Relaxed crystal structures

Cu2MgSiTeS3 (Cm), relaxed in r2SCAN:
{"group": "Cm", "cell": {"a": 7.915, "b": 7.87, "c": 6.511, "beta": 125.72}, "sites": [["Cu", "4b", 0, 0.2246, 0], ["Mg", "2a", 0.49, 0, 0.4377], ["Si", "2a", 0.9657, 0, 0.4664], ["Te", "2a", 0.3523, 0, 0.7427], ["S", "2a", 0.8738, 0, 0.7189], ["S", "4b", 0.3538, 0.2796, 0.2211]]}

Ag2MgSiSeS3 (Cm), relaxed in r2SCAN:
{"group": "Cm", "cell": {"a": 7.893, "b": 7.769, "c": 7.056, "beta": 123.78}, "sites": [["Ag", "4b", 0, 0.2291, 0], ["Mg", "2a", 0.491, 0, 0.4822], ["Si", "2a", 0.9848, 0, 0.4847], ["Se", "2a", 0.3319, 0, 0.7207], ["S", "2a", 0.8673, 0, 0.694], ["S", "4b", 0.3822, 0.2771, 0.2694]]}

Cu2MgGeSeS3 (Cm), relaxed in r2SCAN:
{"group": "Cm", "cell": {"a": 7.781, "b": 7.775, "c": 6.549, "beta": 126.02}, "sites": [["Cu", "4b", 0, 0.2355, 0], ["Mg", "2a", 0.4922, 0, 0.473], ["Ge", "2a", 0.986, 0, 0.4847], ["Se", "2a", 0.362, 0, 0.7546], ["S", "2a", 0.8831, 0, 0.7424], ["S", "4b", 0.3606, 0.2689, 0.2258]]}

CaCu2SiSeS3 (Cm), relaxed in r2SCAN:
{"group": "Cm", "cell": {"a": 8.123, "b": 8.581, "c": 6.105, "beta": 130.05}, "sites": [["Cu", "4b", 0, 0.2387, 0], ["Ca", "2a", 0.4642, 0, 0.3903], ["Si", "2a", 0.9866, 0, 0.4863], ["Se", "2a", 0.35, 0, 0.7618], ["S", "2a", 0.9141, 0, 0.7648], ["S", "4b", 0.3529, 0.2993, 0.2184]]}

Cu2HgSiSeS3 (Cm), relaxed in r2SCAN:
{"group": "Cm", "cell": {"a": 7.843, "b": 7.824, "c": 6.487, "beta": 126.53}, "sites": [["Cu", "4b", 0, 0.2352, 0], ["Hg", "2a", 0.4924, 0, 0.4881], ["Si", "2a", 0.9786, 0, 0.4773], ["Se", "2a", 0.3419, 0, 0.7573], ["S", "2a", 0.8973, 0, 0.7409], ["S", "4b", 0.3579, 0.2832, 0.2236]]}
